Computed properties of BaGa2Po4 (I422)

This crystal was derived from BaAl2Po4 (I422; itself a constructed crystal) by replacing Al by Ga.

How was it computed?
r2SCAN: meta-GGA DFT (our DFT code), gave the structure
HSE06: hybrid DFT (our DFT code), relaxed for itself
PBEsol: plane-wave DFT (our DFT code), relaxed for itself
PET-MAD-S 1.6: machine-learned potential, relaxed for itself

Computing times, on virtual CPUs of a shared Intel Xeon server
Method | k-points | One run
r2SCAN (our DFT code) | 7×7×7 | 3 min on 2 CPUs
PBEsol (our DFT code) | 7×7×7 | 3.9 min on 1 CPU
MS0 (VASP) | 7×7×7 | not given
HSE06 (our DFT code) | 3×3×3 | 3.1 min on 2 CPUs
PET-MAD-S 1.6 | n/a | under 1 s on 1 CPU
One run is the wall time to compute the 7-atom cell from scratch, at fixed geometry with those k-points, plus any analysis of its bands, orbitals and charges, which differs between methods. Semilocal runs correct the energies, forces and stresses of HSE06 (our DFT code) for a coarse k-mesh, and a single run's time leaves them out.

Spin-orbit coupling splits the 6p bands of Po by 2 eV or more, so the gaps, masses and densities of states of a method without it are rough. The HSE06 k-mesh is coarse, which can put its gap about 0.05 eV off. The density of states is a broadened average over interpolated bands, and can be 20% or more from the value at the Fermi level itself.

Where are the atoms?
The crystal is tetragonal (I422). Its primitive cell in fractional coordinates:
a, b, c = 7.121, 7.121, 7.121 Å; α, β, γ = 103.7°, 103.7°, 121.75°
Ga 0.5 0 0.5
Ga 0 0.5 0.5
Ba 0 0 0
Po 0.9213 0.4213 0.8426
Po 0.4213 0.5787 0.5
Po 0.5787 0.0787 0.1574
Po 0.0787 0.9213 0.5

What is known of its stability?
At 0 K, r2SCAN finds no imaginary vibration at the zone centre.

What does the calculation predict?
Property | r2SCAN | HSE06 | PBEsol | PET-MAD-S 1.6
Band gap (eV) | 0.27 | 0.50 | 0.00 | n/a
Formation energy (eV/atom) | −0.724 | −0.743 | −0.544 | −0.724
Volume per atom (Å³) | 38.32 | 38.07 | 35.84 | 37.99
Bulk modulus (GPa) | n/a | n/a | n/a | 23
Density of states within 0.4 eV of E_F (states/eV per atom) | n/a | n/a | 0.10 | n/a

r2SCAN+rVV10 in our DFT code has no result, as its electronic state failed the program's own checks.